Relaxed structures: Fm-3m Ir(111) on P-6m2 ZrTe(10-11)

12 cells of Ir(111) on 4 of ZrTe(10-11), with [10-1] along [2-1-1-3]; the film is strained by +0.9% and −0.3% in the plane and +0.0% along its normal. The learned potential PET-MAD placed the film on the substrate, for up to three pairs of terminations. DFT then relaxed up to 6 Å on each side of the interface, with the rest of the substrate held and the rest of the film rigid, and the same atoms of each slab alone.

The interface (Ir72Te20Zr20), relaxed in r2SCAN+rVV10:
112
Lattice="1.8927 5.0745 0 -13.2488 5.0745 0 0 0 38.4" pbc="T T F"
Te -9.466 3.917 7.243
Te -5.681 3.917 7.243
Te -1.895 3.917 7.243
Te -11.359 8.992 7.243
Zr -3.786 1.85 7.994
Zr 0 1.85 7.994
Zr -9.464 6.924 7.994
Zr -5.678 6.924 7.994
Te -1.892 0.879 9.917
Te -11.355 5.954 9.917
Te -7.57 5.954 9.917
Te -3.785 5.954 9.917
Zr -9.463 3.757 10.229
Zr -5.677 3.757 10.229
Zr -1.892 3.757 10.229
Zr -11.355 8.832 10.229
Te -7.571 3.023 12.392
Te -3.785 3.023 12.392
Te 0 3.023 12.392
Te -9.464 8.098 12.392
Zr -1.893 0.839 12.809
Zr -11.356 5.913 12.809
Zr -7.571 5.913 12.809
Zr -3.785 5.913 12.809
Te 0.008 0.124 14.913
Te -1.93 5.127 14.92
Te -9.453 5.235 14.897
Te -5.699 5.169 14.918
Zr -3.862 2.924 15.331
Zr -7.615 2.987 15.315
Zr 0.004 2.985 15.308
Zr -9.42 8.115 15.304
Te -1.957 2.163 17.39
Te -7.575 7.408 17.448
Te -11.3 7.56 17.426
Te -5.764 2.212 17.456
Zr -5.83 5.042 17.91
Zr -2.137 5.029 17.933
Zr -9.55 5.212 17.877
Zr -12.98 5.308 17.93
Ir -2.254 1.866 20.114
Ir -6.643 3.538 20.129
Ir -3.978 4.011 20.059
Ir -11.118 5.178 20.075
Ir -8.372 5.629 20.149
Ir -3.041 6.548 20.124
Ir -10.188 7.737 20.12
Ir -7.464 8.179 20.074
Ir 0.423 2.229 20.186
Ir -1.262 4.36 20.215
Ir -5.727 6.136 20.233
Ir 1.329 4.757 20.252
Ir -3.724 2.432 22.318
Ir -8.142 4.097 22.315
Ir -2.787 4.976 22.338
Ir -9.878 6.224 22.342
Ir -8.934 8.746 22.302
Ir -1.042 2.813 22.383
Ir -5.454 4.537 22.361
Ir -0.118 5.402 22.388
Ir -12.565 5.796 22.384
Ir -7.189 6.655 22.393
Ir -4.495 7.075 22.417
Ir -11.588 8.307 22.397
Ir -2.512 3.408 24.546
Ir -9.607 4.667 24.532
Ir -0.78 1.28 24.582
Ir -5.182 2.988 24.572
Ir 0.17 3.822 24.557
Ir -6.927 5.096 24.553
Ir -4.244 5.518 24.564
Ir -1.574 5.947 24.562
Ir -11.339 6.773 24.575
Ir -8.666 7.211 24.56
Ir -5.982 7.643 24.57
Ir -10.391 9.316 24.56
Ir -2.245 1.856 26.781
Ir 0.436 2.278 26.781
Ir -6.661 3.547 26.781
Ir -3.98 3.97 26.781
Ir -1.299 4.393 26.781
Ir 1.383 4.816 26.781
Ir -11.078 5.239 26.781
Ir -8.396 5.662 26.781
Ir -5.715 6.084 26.781
Ir -3.034 6.507 26.781
Ir -10.131 7.776 26.781
Ir -7.45 8.199 26.781
Ir -3.711 2.421 28.978
Ir -1.029 2.844 28.978
Ir -8.127 4.112 28.978
Ir -5.446 4.535 28.978
Ir -2.764 4.958 28.978
Ir -0.083 5.381 28.978
Ir -12.543 5.804 28.978
Ir -9.862 6.227 28.978
Ir -7.181 6.649 28.978
Ir -4.499 7.072 28.978
Ir -11.597 8.341 28.978
Ir -8.916 8.764 28.978
Ir -0.76 1.294 31.135
Ir -5.177 2.985 31.135
Ir -2.496 3.408 31.135
Ir 0.186 3.831 31.135
Ir -9.593 4.677 31.135
Ir -6.912 5.099 31.135
Ir -4.23 5.522 31.135
Ir -1.549 5.945 31.135
Ir -11.328 6.791 31.135
Ir -8.647 7.214 31.135
Ir -5.965 7.637 31.135
Ir -10.382 9.328 31.135

The strained slab of Fm-3m Ir(111) alone (Ir72), relaxed in r2SCAN+rVV10:
72
Lattice="1.8927 5.0745 0 -13.2488 5.0745 0 0 0 24" pbc="T T F"
Ir -2.303 1.849 6.534
Ir 0.379 2.272 6.534
Ir -6.719 3.541 6.534
Ir -4.038 3.964 6.534
Ir -1.356 4.387 6.534
Ir 1.325 4.809 6.534
Ir -11.135 5.232 6.534
Ir -8.454 5.655 6.534
Ir -5.773 6.078 6.534
Ir -3.091 6.501 6.534
Ir -10.189 7.77 6.534
Ir -7.508 8.193 6.534
Ir -3.762 2.413 8.695
Ir -1.081 2.836 8.695
Ir -8.178 4.105 8.695
Ir -5.497 4.528 8.695
Ir -2.816 4.951 8.695
Ir -0.134 5.374 8.695
Ir -12.595 5.796 8.695
Ir -9.913 6.219 8.695
Ir -7.232 6.642 8.695
Ir -4.551 7.065 8.695
Ir -11.648 8.334 8.695
Ir -8.967 8.757 8.695
Ir -0.81 1.287 10.895
Ir -5.227 2.979 10.895
Ir -2.545 3.402 10.895
Ir 0.136 3.825 10.895
Ir -9.643 4.67 10.895
Ir -6.962 5.093 10.895
Ir -4.28 5.516 10.895
Ir -1.599 5.939 10.895
Ir -11.378 6.785 10.895
Ir -8.697 7.208 10.895
Ir -6.015 7.63 10.895
Ir -10.432 9.322 10.895
Ir -2.286 1.856 13.118
Ir 0.396 2.279 13.118
Ir -6.702 3.547 13.118
Ir -4.021 3.97 13.118
Ir -1.339 4.393 13.118
Ir 1.342 4.816 13.118
Ir -11.118 5.239 13.118
Ir -8.437 5.662 13.118
Ir -5.756 6.085 13.118
Ir -3.074 6.508 13.118
Ir -10.172 7.776 13.118
Ir -7.491 8.199 13.118
Ir -3.751 2.421 15.315
Ir -1.07 2.844 15.315
Ir -8.168 4.113 15.315
Ir -5.486 4.535 15.315
Ir -2.805 4.958 15.315
Ir -0.124 5.381 15.315
Ir -12.584 5.804 15.315
Ir -9.903 6.227 15.315
Ir -7.221 6.65 15.315
Ir -4.54 7.073 15.315
Ir -11.638 8.341 15.315
Ir -8.956 8.764 15.315
Ir -0.801 1.294 17.471
Ir -5.218 2.986 17.471
Ir -2.536 3.408 17.471
Ir 0.145 3.831 17.471
Ir -9.634 4.677 17.471
Ir -6.953 5.1 17.471
Ir -4.271 5.523 17.471
Ir -1.59 5.946 17.471
Ir -11.369 6.791 17.471
Ir -8.688 7.214 17.471
Ir -6.006 7.637 17.471
Ir -10.422 9.329 17.471
